Relaxed structures from a DFT study of the Σ17 (410)[001] symmetric tilt grain boundary in CsCl-type RuAl

They can include metastable forms and reference structures, such as a clean host or a free molecule. Learned potentials proposed many of the starting structures, and made any amorphous part.

One form of the boundary (66 Al and 66 Ru atoms), relaxed in r2SCAN:
132
Lattice="5.9661 0 0 0 12.2994 0 0 0 24.4672" pbc="T T T"
Ru 1.487 7.801 0.218
Ru 4.479 7.801 0.218
Al 0 0.24 0.533
Al 2.983 0.243 0.528
Ru 1.493 4.871 1.007
Ru 4.473 4.871 1.007
Al 0 9.558 1.309
Al 2.983 9.578 1.273
Ru 1.489 2.009 1.701
Ru 4.477 2.009 1.701
Al 0 6.71 2.002
Al 2.983 6.716 1.983
Ru 1.49 11.41 2.283
Ru 4.476 11.41 2.283
Al 2.983 3.746 2.821
Al 0 3.779 2.826
Ru 1.501 8.452 3.227
Ru 4.465 8.452 3.227
Al 0 0.895 3.446
Al 2.983 0.896 3.449
Ru 1.506 5.727 3.833
Ru 4.461 5.727 3.833
Al 0 10.332 3.976
Al 2.983 10.357 3.957
Ru 1.487 2.583 4.779
Ru 4.479 2.583 4.779
Al 2.983 7.492 5.234
Ru 0 7.615 5.227
Ru 1.487 12.042 5.205
Ru 4.479 12.042 5.205
Al 0 4.508 5.354
Al 2.983 4.47 5.363
Al 0 10.557 6.581
Al 2.983 10.581 6.592
Al 0 1.271 6.743
Al 2.983 1.275 6.739
Ru 1.504 5.92 6.756
Ru 4.462 5.92 6.756
Ru 1.499 8.674 7.241
Ru 4.467 8.674 7.241
Al 0 4.181 7.963
Al 2.983 4.153 7.98
Ru 1.489 11.786 8.138
Ru 4.477 11.786 8.138
Al 0 7.007 8.552
Al 2.983 7.004 8.567
Ru 1.486 2.276 8.695
Ru 4.48 2.276 8.695
Al 0 9.877 9.157
Al 2.983 9.901 9.188
Ru 1.491 5.228 9.669
Ru 4.475 5.228 9.669
Al 0 0.529 9.937
Al 2.983 0.532 9.939
Ru 1.489 8.13 10.298
Ru 4.477 8.13 10.298
Al 0 3.363 10.619
Al 2.983 3.36 10.624
Ru 1.486 10.989 10.98
Ru 4.48 10.989 10.98
Al 0 6.358 11.442
Al 2.983 6.356 11.44
Ru 1.487 1.604 11.717
Ru 4.479 1.604 11.717
Al 0 9.209 12.116
Al 2.983 9.214 12.114
Ru 1.487 4.498 12.452
Ru 4.479 4.498 12.452
Al 0 12.059 12.766
Al 2.983 12.056 12.762
Ru 1.493 7.428 13.241
Ru 4.473 7.428 13.241
Al 0 2.741 13.542
Al 2.983 2.722 13.506
Ru 1.489 10.29 13.935
Ru 4.477 10.29 13.935
Al 0 5.589 14.236
Al 2.983 5.583 14.216
Ru 1.49 0.89 14.517
Ru 4.476 0.89 14.517
Al 0 8.521 15.06
Al 2.983 8.553 15.054
Ru 1.501 3.847 15.46
Ru 4.465 3.847 15.46
Al 0 11.404 15.68
Al 2.983 11.403 15.682
Ru 1.506 6.572 16.066
Ru 4.461 6.572 16.066
Al 2.983 1.943 16.191
Al 0 1.967 16.209
Ru 1.487 9.717 17.013
Ru 4.479 9.717 17.013
Ru 1.487 0.258 17.438
Ru 4.479 0.258 17.438
Ru 0 4.685 17.461
Al 2.983 4.807 17.468
Al 0 7.791 17.587
Al 2.983 7.829 17.596
Al 0 1.742 18.814
Al 2.983 1.719 18.826
Ru 1.504 6.38 18.989
Ru 4.462 6.38 18.989
Al 0 11.029 18.977
Al 2.983 11.024 18.973
Ru 1.499 3.625 19.475
Ru 4.467 3.625 19.475
Al 0 8.118 20.197
Al 2.983 8.147 20.214
Ru 1.489 0.513 20.372
Ru 4.477 0.513 20.372
Al 0 5.292 20.786
Al 2.983 5.295 20.8
Ru 1.486 10.023 20.929
Ru 4.48 10.023 20.929
Al 0 2.423 21.39
Al 2.983 2.398 21.422
Ru 1.491 7.071 21.903
Ru 4.475 7.071 21.903
Al 0 11.77 22.17
Al 2.983 11.767 22.172
Ru 1.489 4.169 22.532
Ru 4.477 4.169 22.532
Al 0 8.936 22.852
Al 2.983 8.939 22.857
Ru 1.486 1.31 23.213
Ru 4.48 1.31 23.213
Al 0 5.941 23.675
Al 2.983 5.943 23.673
Ru 1.487 10.695 23.95
Ru 4.479 10.695 23.95
Al 0 3.09 24.349
Al 2.983 3.085 24.347

One form of the boundary (66 Al and 66 Ru atoms), relaxed in r2SCAN:
132
Lattice="5.9661 0 0 0 12.2994 0 0 0 24.4167" pbc="T T T"
Ru 1.492 8.197 0.026
Ru 4.474 8.197 0.026
Al 0 0.619 0.309
Al 2.983 0.619 0.303
Ru 1.488 5.308 0.615
Ru 4.478 5.308 0.615
Al 0 9.948 1.121
Al 2.983 9.945 1.136
Ru 1.497 2.346 1.56
Ru 4.469 2.346 1.56
Al 0 7.097 1.79
Al 2.983 7.089 1.786
Ru 1.497 11.885 2.119
Ru 4.47 11.885 2.119
Al 0 4.222 2.295
Al 2.983 4.23 2.289
Ru 1.5 8.78 3.115
Ru 4.467 8.78 3.115
Al 2.983 1.338 3.543
Al 0 1.368 3.506
Ru 1.49 5.909 3.531
Ru 4.476 5.909 3.531
Al 0 10.682 3.624
Al 2.983 10.684 3.673
Al 0 4.463 4.926
Al 2.983 4.461 4.912
Al 0 7.437 5.028
Al 2.983 7.464 5.001
Ru 1.465 12.074 5.058
Ru 4.501 12.074 5.058
Ru 1.495 2.558 5.523
Ru 4.471 2.558 5.523
Ru 2.983 10.142 6.098
Al 0 10.253 6.202
Ru 1.495 5.69 6.473
Ru 4.471 5.69 6.473
Al 0 0.862 6.84
Al 2.983 0.855 6.822
Ru 1.474 8.375 7.052
Ru 4.492 8.375 7.052
Al 0 3.715 7.462
Al 2.983 3.722 7.461
Ru 1.513 11.313 7.889
Ru 4.453 11.313 7.889
Al 0 6.604 8.332
Al 2.983 6.625 8.314
Ru 1.492 1.934 8.574
Ru 4.474 1.934 8.574
Al 0 9.494 8.944
Al 2.983 9.485 8.94
Ru 1.494 4.781 9.293
Ru 4.472 4.781 9.293
Al 0 0.17 9.725
Al 2.983 0.157 9.704
Ru 1.492 7.73 10.043
Ru 4.474 7.73 10.043
Al 0 3.009 10.41
Al 2.983 3.009 10.41
Ru 1.49 10.617 10.73
Ru 4.476 10.617 10.73
Al 0 5.864 11.073
Al 2.983 5.868 11.074
Ru 1.495 1.233 11.517
Ru 4.471 1.233 11.517
Al 0 8.866 11.86
Al 2.983 8.861 11.86
Ru 1.492 4.103 12.235
Ru 4.474 4.103 12.235
Al 0 11.681 12.518
Al 2.983 11.68 12.512
Ru 1.488 6.991 12.823
Ru 4.478 6.991 12.823
Al 0 2.352 13.329
Al 2.983 2.354 13.344
Ru 1.497 9.954 13.768
Ru 4.469 9.954 13.768
Al 0 5.203 13.999
Al 2.983 5.211 13.994
Ru 1.497 0.415 14.327
Ru 4.47 0.415 14.327
Al 0 8.077 14.503
Al 2.983 8.069 14.498
Ru 1.5 3.52 15.323
Ru 4.467 3.52 15.323
Ru 1.49 6.391 15.74
Ru 4.476 6.391 15.74
Al 0 10.931 15.715
Al 0 1.617 15.833
Al 2.983 10.961 15.751
Al 2.983 1.615 15.882
Al 0 7.836 17.134
Al 2.983 7.838 17.121
Al 2.983 4.836 17.209
Al 0 4.862 17.237
Ru 1.465 0.225 17.266
Ru 4.501 0.225 17.266
Ru 1.495 9.741 17.731
Ru 4.471 9.741 17.731
Ru 2.983 2.158 18.306
Al 0 2.047 18.411
Ru 1.495 6.61 18.681
Ru 4.471 6.61 18.681
Al 0 11.438 19.048
Al 2.983 11.444 19.031
Ru 1.474 3.924 19.261
Ru 4.492 3.924 19.261
Al 0 8.584 19.671
Al 2.983 8.577 19.67
Ru 1.513 0.986 20.098
Ru 4.453 0.986 20.098
Al 0 5.695 20.54
Al 2.983 5.674 20.523
Ru 1.492 10.365 20.783
Ru 4.474 10.365 20.783
Al 2.983 2.815 21.148
Al 0 2.806 21.152
Ru 1.494 7.518 21.501
Ru 4.472 7.518 21.501
Al 0 12.129 21.933
Al 2.983 12.143 21.912
Ru 1.492 4.569 22.252
Ru 4.474 4.569 22.252
Al 0 9.29 22.618
Al 2.983 9.291 22.618
Ru 1.49 1.683 22.938
Ru 4.476 1.683 22.938
Al 0 6.435 23.281
Al 2.983 6.431 23.283
Ru 1.495 11.066 23.725
Ru 4.471 11.066 23.725
Al 0 3.433 24.068
Al 2.983 3.438 24.068

One form of the boundary (66 Al and 66 Ru atoms), relaxed in r2SCAN:
132
Lattice="5.9661 0 0 0 12.2994 0 0 0 24.4245" pbc="T T T"
Al 0 2.965 0.169
Al 2.983 2.963 0.165
Ru 1.493 7.649 0.57
Ru 4.473 7.649 0.57
Al 0 0.097 0.833
Al 2.983 0.102 0.832
Ru 1.49 4.741 1.34
Ru 4.477 4.741 1.34
Al 0 9.398 1.652
Al 2.983 9.396 1.654
Ru 1.493 1.886 1.973
Ru 4.473 1.886 1.973
Al 0 6.579 2.366
Al 2.983 6.576 2.379
Ru 1.494 11.243 2.596
Ru 4.472 11.243 2.596
Al 0 3.65 3.122
Al 2.983 3.64 3.125
Al 0 0.704 3.624
Al 2.983 0.728 3.648
Ru 1.492 8.325 3.586
Ru 4.474 8.325 3.586
Ru 1.525 5.507 4.233
Ru 4.441 5.507 4.233
Al 0 10.215 4.334
Al 2.983 10.222 4.335
Ru 1.464 2.409 4.977
Ru 4.502 2.409 4.977
Al 0 7.401 5.512
Al 2.983 7.408 5.54
Ru 1.491 12.046 5.486
Ru 4.475 12.046 5.486
Al 0 4.304 5.774
Ru 2.983 4.14 5.878
Al 0 10.694 6.927
Al 2.983 10.698 6.935
Al 0 1.323 7.071
Al 2.983 1.314 7.083
Ru 1.462 5.952 7.066
Ru 4.504 5.952 7.066
Ru 1.495 8.792 7.449
Ru 4.471 8.792 7.449
Al 2.983 4.346 8.338
Al 0 4.33 8.382
Ru 1.49 11.904 8.456
Ru 4.476 11.904 8.456
Al 2.983 7.148 8.801
Al 0 7.163 8.833
Ru 1.504 2.43 8.991
Ru 4.462 2.43 8.991
Al 0 9.978 9.449
Al 2.983 9.982 9.454
Ru 1.495 5.389 10.016
Ru 4.471 5.389 10.016
Al 0 0.701 10.234
Al 2.983 0.684 10.241
Ru 1.496 8.25 10.576
Ru 4.47 8.25 10.576
Al 0 3.507 10.953
Al 2.983 3.507 10.951
Ru 1.487 11.128 11.255
Ru 4.479 11.128 11.255
Al 0 6.505 11.768
Al 2.983 6.505 11.773
Ru 1.493 1.754 12.028
Ru 4.473 1.754 12.028
Al 0 9.334 12.381
Al 2.983 9.337 12.377
Ru 1.493 4.65 12.783
Ru 4.473 4.65 12.783
Al 0 12.202 13.045
Al 2.983 12.198 13.044
Ru 1.49 7.558 13.552
Ru 4.477 7.558 13.552
Al 0 2.901 13.864
Al 2.983 2.903 13.866
Ru 1.493 10.413 14.185
Ru 4.473 10.413 14.185
Al 0 5.721 14.578
Al 2.983 5.724 14.591
Ru 1.494 1.057 14.808
Ru 4.472 1.057 14.808
Al 0 8.65 15.335
Al 2.983 8.66 15.337
Ru 1.492 3.975 15.798
Ru 4.474 3.975 15.798
Al 0 11.595 15.837
Al 2.983 11.571 15.86
Ru 1.525 6.792 16.445
Ru 4.441 6.792 16.445
Al 0 2.085 16.546
Al 2.983 2.077 16.547
Ru 1.464 9.89 17.189
Ru 4.502 9.89 17.189
Ru 1.491 0.253 17.698
Ru 4.475 0.253 17.698
Al 0 4.898 17.725
Al 2.983 4.892 17.753
Al 0 7.996 17.986
Ru 2.983 8.159 18.091
Al 0 1.605 19.139
Al 2.983 1.602 19.147
Ru 1.462 6.348 19.279
Ru 4.504 6.348 19.279
Al 0 10.976 19.283
Al 2.983 10.986 19.296
Ru 1.495 3.507 19.661
Ru 4.471 3.507 19.661
Al 2.983 7.953 20.55
Al 0 7.969 20.594
Ru 1.49 0.395 20.668
Ru 4.476 0.395 20.668
Al 0 5.137 21.045
Al 2.983 5.151 21.013
Ru 1.504 9.87 21.203
Ru 4.462 9.87 21.203
Al 0 2.322 21.662
Al 2.983 2.317 21.666
Ru 1.495 6.911 22.228
Ru 4.471 6.911 22.228
Al 0 11.598 22.447
Al 2.983 11.615 22.453
Ru 1.496 4.05 22.788
Ru 4.47 4.05 22.788
Al 0 8.793 23.166
Al 2.983 8.792 23.163
Ru 1.487 1.171 23.468
Ru 4.479 1.171 23.468
Al 0 5.794 23.981
Al 2.983 5.794 23.985
Ru 1.493 10.545 24.24
Ru 4.473 10.545 24.24

One form of the boundary (34 Al and 34 Ru atoms), relaxed in r2SCAN:
68
Lattice="2.983 0 0 0 12.2994 0 0 0 25.0683" pbc="T T T"
Al 1.492 1.48 0.116
Ru 0 6.15 0.556
Al 1.492 10.819 0.995
Ru 0 3.25 1.194
Al 1.492 7.947 1.7
Ru 0 0.345 1.97
Al 1.492 5.117 2.28
Ru 0 9.713 2.889
Al 1.492 2.125 2.996
Ru 0 6.897 3.534
Al 1.492 11.601 3.788
Ru 0 4.019 3.963
Al 1.492 8.543 4.842
Ru 0 1.017 4.945
Al 1.492 5.811 5.289
Al 1.492 2.903 5.544
Ru 0 10.461 5.651
Al 1.492 0.061 6.823
Ru 0 4.47 6.823
Ru 0 7.472 6.823
Ru 0 10.461 7.994
Al 1.492 2.903 8.102
Al 1.492 5.811 8.357
Ru 0 1.017 8.7
Al 1.492 8.543 8.804
Ru 0 4.019 9.683
Al 1.492 11.601 9.858
Ru 0 6.897 10.112
Al 1.492 2.125 10.65
Ru 0 9.713 10.757
Al 1.492 5.117 11.365
Ru 0 0.345 11.675
Al 1.492 7.947 11.946
Ru 0 3.25 12.451
Al 1.492 10.819 12.651
Ru 0 6.15 13.09
Al 1.492 1.48 13.529
Ru 0 9.049 13.728
Al 1.492 4.353 14.234
Ru 0 11.954 14.504
Al 1.492 7.182 14.815
Ru 0 2.586 15.423
Al 1.492 10.174 15.53
Ru 0 5.403 16.068
Al 1.492 0.698 16.322
Ru 0 8.28 16.497
Al 1.492 3.756 17.376
Ru 0 11.282 17.48
Al 1.492 6.489 17.823
Al 1.492 9.396 18.078
Ru 0 1.839 18.185
Ru 0 4.827 19.357
Ru 0 7.83 19.357
Al 1.492 12.238 19.357
Ru 0 1.839 20.529
Al 1.492 9.396 20.636
Al 1.492 6.489 20.891
Ru 0 11.282 21.235
Al 1.492 3.756 21.338
Ru 0 8.28 22.217
Al 1.492 0.698 22.392
Ru 0 5.403 22.646
Al 1.492 10.174 23.184
Ru 0 2.586 23.291
Al 1.492 7.182 23.9
Ru 0 11.954 24.21
Al 1.492 4.353 24.48
Ru 0 9.049 24.986

One form of the boundary (34 Al and 34 Ru atoms), relaxed in r2SCAN:
68
Lattice="2.983 0 0 0 12.2994 0 0 0 25.1075" pbc="T T T"
Ru 1.492 7.615 0.168
Al 0 0 0.565
Ru 1.492 4.685 0.961
Al 0 9.403 1.265
Ru 1.492 1.814 1.684
Al 0 6.524 1.977
Ru 1.492 11.23 2.321
Al 0 3.538 2.823
Ru 1.492 8.314 3.11
Al 0 0.731 3.455
Ru 1.492 5.385 3.774
Al 0 10.273 4.067
Ru 1.492 2.433 4.773
Al 0 7.029 4.932
Ru 1.492 12.009 5.304
Al 0 4.348 5.513
Ru 1.492 8.939 5.685
Al 0 1.36 6.842
Ru 1.492 6.036 6.842
Al 0 10.76 6.842
Ru 1.492 8.939 7.998
Al 0 4.348 8.17
Ru 1.492 12.009 8.379
Al 0 7.029 8.751
Ru 1.492 2.433 8.91
Al 0 10.273 9.616
Ru 1.492 5.385 9.909
Al 0 0.731 10.228
Ru 1.492 8.314 10.573
Al 0 3.538 10.86
Ru 1.492 11.23 11.362
Al 0 6.524 11.706
Ru 1.492 1.814 11.999
Al 0 9.403 12.418
Ru 1.492 4.685 12.722
Al 0 0 13.118
Ru 1.492 7.615 13.515
Al 0 2.896 13.819
Ru 1.492 10.485 14.237
Al 0 5.776 14.531
Ru 1.492 1.069 14.875
Al 0 8.761 15.377
Ru 1.492 3.985 15.664
Al 0 11.568 16.008
Ru 1.492 6.914 16.328
Al 0 2.026 16.621
Ru 1.492 9.866 17.327
Al 0 5.27 17.486
Ru 1.492 0.291 17.858
Al 0 7.952 18.067
Ru 1.492 3.361 18.239
Al 0 1.539 19.395
Ru 1.492 6.263 19.395
Al 0 10.939 19.395
Ru 1.492 3.361 20.552
Al 0 7.952 20.723
Ru 1.492 0.291 20.933
Al 0 5.27 21.305
Ru 1.492 9.866 21.464
Al 0 2.026 22.17
Ru 1.492 6.914 22.463
Al 0 11.568 22.782
Ru 1.492 3.985 23.127
Al 0 8.761 23.414
Ru 1.492 1.069 23.916
Al 0 5.776 24.259
Ru 1.492 10.485 24.553
Al 0 2.896 24.972

The cleaved cell (66 Al and 66 Ru atoms, net moment 5.3 μB), relaxed in r2SCAN:
132
Lattice="5.9661 0 0 0 12.2994 0 0 0 37.4167" pbc="T T F"
Al 0 4.213 7.026
Al 2.983 4.218 7.011
Ru 1.32 12.219 7.335
Ru 4.646 12.219 7.335
Al 0 7.279 7.735
Al 2.983 7.315 7.694
Ru 1.5 2.444 7.902
Ru 4.467 2.444 7.902
Ru 2.983 10.479 8.161
Al 0 10.228 8.256
Ru 1.497 5.507 8.519
Ru 4.47 5.507 8.519
Al 2.983 0.829 9.163
Al 0 0.877 9.248
Ru 1.507 8.491 9.253
Ru 4.46 8.491 9.253
Al 0 3.704 9.721
Al 2.983 3.707 9.715
Ru 1.485 11.305 10.072
Ru 4.481 11.305 10.072
Al 0 6.618 10.408
Al 2.983 6.623 10.401
Ru 1.505 1.949 10.883
Ru 4.462 1.949 10.883
Al 0 9.498 11.149
Al 2.983 9.501 11.147
Ru 1.492 4.82 11.489
Ru 4.475 4.82 11.489
Al 2.983 0.126 11.928
Al 0 0.159 11.966
Ru 1.492 7.718 12.207
Ru 4.474 7.718 12.207
Al 0 3.06 12.655
Al 2.983 3.065 12.664
Ru 1.491 10.615 12.934
Ru 4.476 10.615 12.934
Al 0 5.883 13.268
Al 2.983 5.885 13.269
Ru 1.497 1.245 13.736
Ru 4.469 1.245 13.736
Al 2.983 8.847 14.04
Al 0 8.854 14.045
Ru 1.492 4.126 14.461
Ru 4.475 4.126 14.461
Al 0 11.684 14.729
Al 2.983 11.681 14.721
Ru 1.489 6.998 15.026
Ru 4.477 6.998 15.026
Al 0 2.363 15.543
Al 2.983 2.368 15.556
Ru 1.498 9.956 15.966
Ru 4.469 9.956 15.966
Al 0 5.218 16.219
Al 2.983 5.226 16.215
Ru 1.497 0.417 16.536
Ru 4.469 0.417 16.536
Al 0 8.088 16.701
Al 2.983 8.081 16.697
Ru 1.5 3.529 17.533
Ru 4.467 3.529 17.533
Ru 1.49 6.413 17.946
Ru 4.477 6.413 17.946
Al 0 10.943 17.916
Al 0 1.625 18.04
Al 2.983 10.967 17.956
Al 2.983 1.623 18.083
Al 0 7.841 19.344
Al 2.983 7.845 19.331
Al 0 4.873 19.441
Al 2.983 4.857 19.423
Ru 1.468 0.239 19.471
Ru 4.498 0.239 19.471
Ru 1.493 9.744 19.932
Ru 4.473 9.744 19.932
Ru 2.983 2.164 20.524
Al 0 2.059 20.621
Ru 1.496 6.612 20.887
Ru 4.471 6.612 20.887
Al 0 11.452 21.241
Al 2.983 11.451 21.22
Ru 1.475 3.93 21.474
Ru 4.491 3.93 21.474
Al 0 8.59 21.877
Al 2.983 8.586 21.874
Ru 1.517 0.996 22.304
Ru 4.45 0.996 22.304
Al 2.983 5.674 22.734
Al 0 5.7 22.753
Ru 1.492 10.384 22.967
Ru 4.474 10.384 22.967
Al 0 2.795 23.383
Al 2.983 2.808 23.382
Ru 1.496 7.522 23.704
Ru 4.47 7.522 23.704
Al 0 12.147 24.134
Al 2.983 12.159 24.119
Ru 1.492 4.565 24.469
Ru 4.474 4.565 24.469
Al 0 9.333 24.777
Al 2.983 9.337 24.778
Ru 1.49 1.675 25.184
Ru 4.477 1.675 25.184
Al 0 6.402 25.486
Al 2.983 6.399 25.488
Ru 1.494 11.1 25.926
Ru 4.473 11.1 25.926
Al 0 3.457 26.282
Al 2.983 3.457 26.289
Ru 1.492 8.221 26.548
Ru 4.475 8.221 26.548
Al 0 0.603 27.019
Al 2.983 0.606 27.017
Ru 1.489 5.293 27.294
Ru 4.477 5.293 27.294
Al 0 9.969 27.695
Al 2.983 9.966 27.697
Ru 1.491 2.449 28.191
Ru 4.475 2.449 28.191
Al 0 7.083 28.228
Al 2.983 7.082 28.226
Ru 1.492 11.751 28.894
Ru 4.474 11.751 28.894
Al 0 4.31 29.099
Al 2.983 4.311 29.094
Ru 1.494 8.701 29.527
Ru 4.473 8.701 29.527
Al 0 1.234 29.704
Al 2.983 1.234 29.704
Ru 1.494 6.217 30.104
Ru 4.473 6.217 30.104
Al 0 10.477 30.404
Al 2.983 10.48 30.406

One form of the boundary (66 Al and 66 Ru atoms, net moment 2.9 μB), relaxed in r2SCAN:
132
Lattice="5.9661 0 0 0 12.2994 0 0 0 24.4163" pbc="T T T"
Ru 1.493 8.2 0.029
Ru 4.474 8.2 0.029
Al 0 0.625 0.308
Al 2.983 0.625 0.303
Ru 1.488 5.315 0.611
Ru 4.478 5.315 0.611
Al 2.983 9.949 1.134
Al 0 9.95 1.122
Ru 1.497 2.351 1.56
Ru 4.469 2.351 1.56
Al 0 7.102 1.795
Al 2.983 7.094 1.791
Ru 1.495 11.888 2.116
Ru 4.471 11.888 2.116
Al 0 4.228 2.289
Al 2.983 4.236 2.284
Ru 1.5 8.784 3.123
Ru 4.466 8.784 3.123
Al 2.983 1.339 3.542
Al 0 1.369 3.503
Ru 1.49 5.908 3.531
Ru 4.476 5.908 3.531
Al 0 10.687 3.625
Al 2.983 10.695 3.666
Al 0 4.457 4.92
Al 2.983 4.452 4.907
Al 0 7.431 5.031
Al 2.983 7.45 5.01
Ru 1.465 12.076 5.059
Ru 4.501 12.076 5.059
Ru 1.493 2.552 5.524
Ru 4.473 2.552 5.524
Ru 2.983 10.144 6.098
Al 0 10.241 6.199
Ru 1.496 5.676 6.47
Ru 4.47 5.676 6.47
Al 0 0.857 6.847
Al 2.983 0.855 6.825
Ru 1.477 8.369 7.053
Ru 4.489 8.369 7.053
Al 0 3.71 7.461
Al 2.983 3.714 7.46
Ru 1.514 11.307 7.885
Ru 4.452 11.307 7.885
Al 0 6.595 8.326
Al 2.983 6.619 8.311
Ru 1.492 1.931 8.578
Ru 4.474 1.931 8.578
Al 0 9.492 8.943
Al 2.983 9.479 8.941
Ru 1.495 4.775 9.292
Ru 4.472 4.775 9.292
Al 0 0.164 9.721
Al 2.983 0.151 9.703
Ru 1.491 7.724 10.04
Ru 4.475 7.724 10.04
Al 0 3.007 10.413
Al 2.983 3.005 10.413
Ru 1.49 10.612 10.729
Ru 4.476 10.612 10.729
Al 0 5.858 11.07
Al 2.983 5.862 11.071
Ru 1.494 1.228 11.516
Ru 4.472 1.228 11.516
Al 0 8.861 11.858
Al 2.983 8.856 11.856
Ru 1.493 4.099 12.237
Ru 4.474 4.099 12.237
Al 0 11.674 12.516
Al 2.983 11.674 12.511
Ru 1.488 6.985 12.819
Ru 4.478 6.985 12.819
Al 0 2.349 13.33
Al 2.983 2.351 13.342
Ru 1.497 9.948 13.768
Ru 4.469 9.948 13.768
Al 0 5.198 14.003
Al 2.983 5.206 13.999
Ru 1.495 0.411 14.324
Ru 4.471 0.411 14.324
Al 0 8.071 14.497
Al 2.983 8.063 14.492
Ru 1.5 3.515 15.331
Ru 4.466 3.515 15.331
Ru 1.49 6.391 15.739
Ru 4.476 6.391 15.739
Al 0 10.93 15.711
Al 2.983 10.96 15.75
Al 0 1.612 15.833
Al 2.983 1.605 15.874
Al 0 7.843 17.128
Al 2.983 7.847 17.115
Al 2.983 4.849 17.218
Al 0 4.869 17.239
Ru 1.465 0.223 17.267
Ru 4.501 0.223 17.267
Ru 1.493 9.747 17.732
Ru 4.473 9.747 17.732
Ru 2.983 2.156 18.306
Al 0 2.058 18.407
Ru 1.496 6.623 18.678
Ru 4.47 6.623 18.678
Al 2.983 11.444 19.033
Al 0 11.442 19.055
Ru 1.477 3.93 19.261
Ru 4.489 3.93 19.261
Al 0 8.589 19.669
Al 2.983 8.585 19.668
Ru 1.514 0.993 20.093
Ru 4.452 0.993 20.093
Al 0 5.705 20.534
Al 2.983 5.68 20.519
Ru 1.492 10.369 20.786
Ru 4.474 10.369 20.786
Al 2.983 2.82 21.149
Al 0 2.808 21.151
Ru 1.495 7.524 21.5
Ru 4.472 7.524 21.5
Al 0 12.136 21.929
Al 2.983 12.149 21.911
Ru 1.491 4.575 22.248
Ru 4.475 4.575 22.248
Al 0 9.292 22.621
Al 2.983 9.294 22.622
Ru 1.49 1.687 22.937
Ru 4.476 1.687 22.937
Al 0 6.442 23.278
Al 2.983 6.437 23.279
Ru 1.494 11.072 23.724
Ru 4.472 11.072 23.724
Al 0 3.439 24.066
Al 2.983 3.444 24.064

One form of the boundary (66 Al and 66 Ru atoms, net moment 3.8 μB), relaxed in r2SCAN:
132
Lattice="5.9661 0 0 0 12.2994 0 0 0 24.4606" pbc="T T T"
Ru 1.49 7.79 0.224
Ru 4.477 7.79 0.224
Al 0 0.234 0.525
Al 2.983 0.237 0.521
Ru 1.496 4.865 1.011
Ru 4.47 4.865 1.011
Al 0 9.547 1.311
Al 2.983 9.565 1.284
Ru 1.489 2.001 1.691
Ru 4.477 2.001 1.691
Al 0 6.71 2.016
Al 2.983 6.716 2.002
Ru 1.49 11.404 2.277
Ru 4.476 11.404 2.277
Al 2.983 3.729 2.821
Al 0 3.764 2.823
Ru 1.497 8.457 3.234
Ru 4.469 8.457 3.234
Al 0 0.883 3.433
Al 2.983 0.884 3.436
Ru 1.505 5.7 3.838
Ru 4.462 5.7 3.838
Al 0 10.336 3.972
Al 2.983 10.35 3.958
Ru 1.486 2.56 4.767
Ru 4.48 2.56 4.767
Ru 0 7.5 5.214
Al 2.983 7.487 5.229
Ru 1.489 12.037 5.2
Ru 4.478 12.037 5.2
Al 2.983 4.44 5.37
Al 0 4.474 5.365
Al 0 10.581 6.586
Al 2.983 10.589 6.592
Al 0 1.271 6.741
Al 2.983 1.278 6.736
Ru 1.508 5.905 6.758
Ru 4.458 5.905 6.758
Ru 1.493 8.689 7.219
Ru 4.473 8.689 7.219
Al 0 4.188 7.977
Al 2.983 4.156 7.992
Ru 1.492 11.797 8.139
Ru 4.474 11.797 8.139
Al 0 7.021 8.536
Al 2.983 7.023 8.55
Ru 1.485 2.282 8.695
Ru 4.481 2.282 8.695
Al 0 9.881 9.148
Al 2.983 9.897 9.171
Ru 1.493 5.242 9.672
Ru 4.473 5.242 9.672
Al 0 0.538 9.938
Al 2.983 0.544 9.94
Ru 1.489 8.136 10.289
Ru 4.477 8.136 10.289
Al 0 3.377 10.623
Al 2.983 3.37 10.625
Ru 1.488 10.994 10.97
Ru 4.479 10.994 10.97
Al 0 6.368 11.444
Al 2.983 6.367 11.44
Ru 1.488 1.615 11.716
Ru 4.478 1.615 11.716
Al 0 9.211 12.108
Al 2.983 9.218 12.104
Ru 1.49 4.509 12.454
Ru 4.477 4.509 12.454
Al 0 12.066 12.755
Al 2.983 12.063 12.752
Ru 1.496 7.434 13.241
Ru 4.47 7.434 13.241
Al 2.983 2.735 13.514
Al 0 2.752 13.542
Ru 1.489 10.298 13.921
Ru 4.477 10.298 13.921
Al 0 5.59 14.247
Al 2.983 5.583 14.232
Ru 1.49 0.895 14.507
Ru 4.476 0.895 14.507
Al 0 8.535 15.054
Al 2.983 8.571 15.052
Ru 1.497 3.842 15.464
Ru 4.469 3.842 15.464
Al 0 11.416 15.663
Al 2.983 11.415 15.666
Ru 1.505 6.6 16.068
Ru 4.462 6.6 16.068
Al 2.983 1.949 16.188
Al 0 1.964 16.202
Ru 1.486 9.739 16.997
Ru 4.48 9.739 16.997
Ru 1.489 0.262 17.43
Ru 4.478 0.262 17.43
Ru 0 4.8 17.444
Al 2.983 4.812 17.459
Al 0 7.826 17.595
Al 2.983 7.86 17.6
Al 0 1.719 18.817
Al 2.983 1.711 18.822
Ru 1.508 6.395 18.988
Ru 4.458 6.395 18.988
Al 0 11.028 18.971
Al 2.983 11.021 18.966
Ru 1.493 3.61 19.449
Ru 4.473 3.61 19.449
Al 0 8.111 20.207
Al 2.983 8.143 20.222
Ru 1.492 0.502 20.37
Ru 4.474 0.502 20.37
Al 0 5.279 20.766
Al 2.983 5.276 20.78
Ru 1.485 10.017 20.925
Ru 4.481 10.017 20.925
Al 0 2.419 21.378
Al 2.983 2.403 21.401
Ru 1.493 7.057 21.902
Ru 4.473 7.057 21.902
Al 0 11.761 22.168
Al 2.983 11.755 22.171
Ru 1.489 4.164 22.52
Ru 4.477 4.164 22.52
Al 0 8.923 22.853
Al 2.983 8.929 22.856
Ru 1.488 1.306 23.2
Ru 4.479 1.306 23.2
Al 0 5.932 23.674
Al 2.983 5.932 23.67
Ru 1.488 10.684 23.946
Ru 4.478 10.684 23.946
Al 0 3.088 24.338
Al 2.983 3.081 24.334
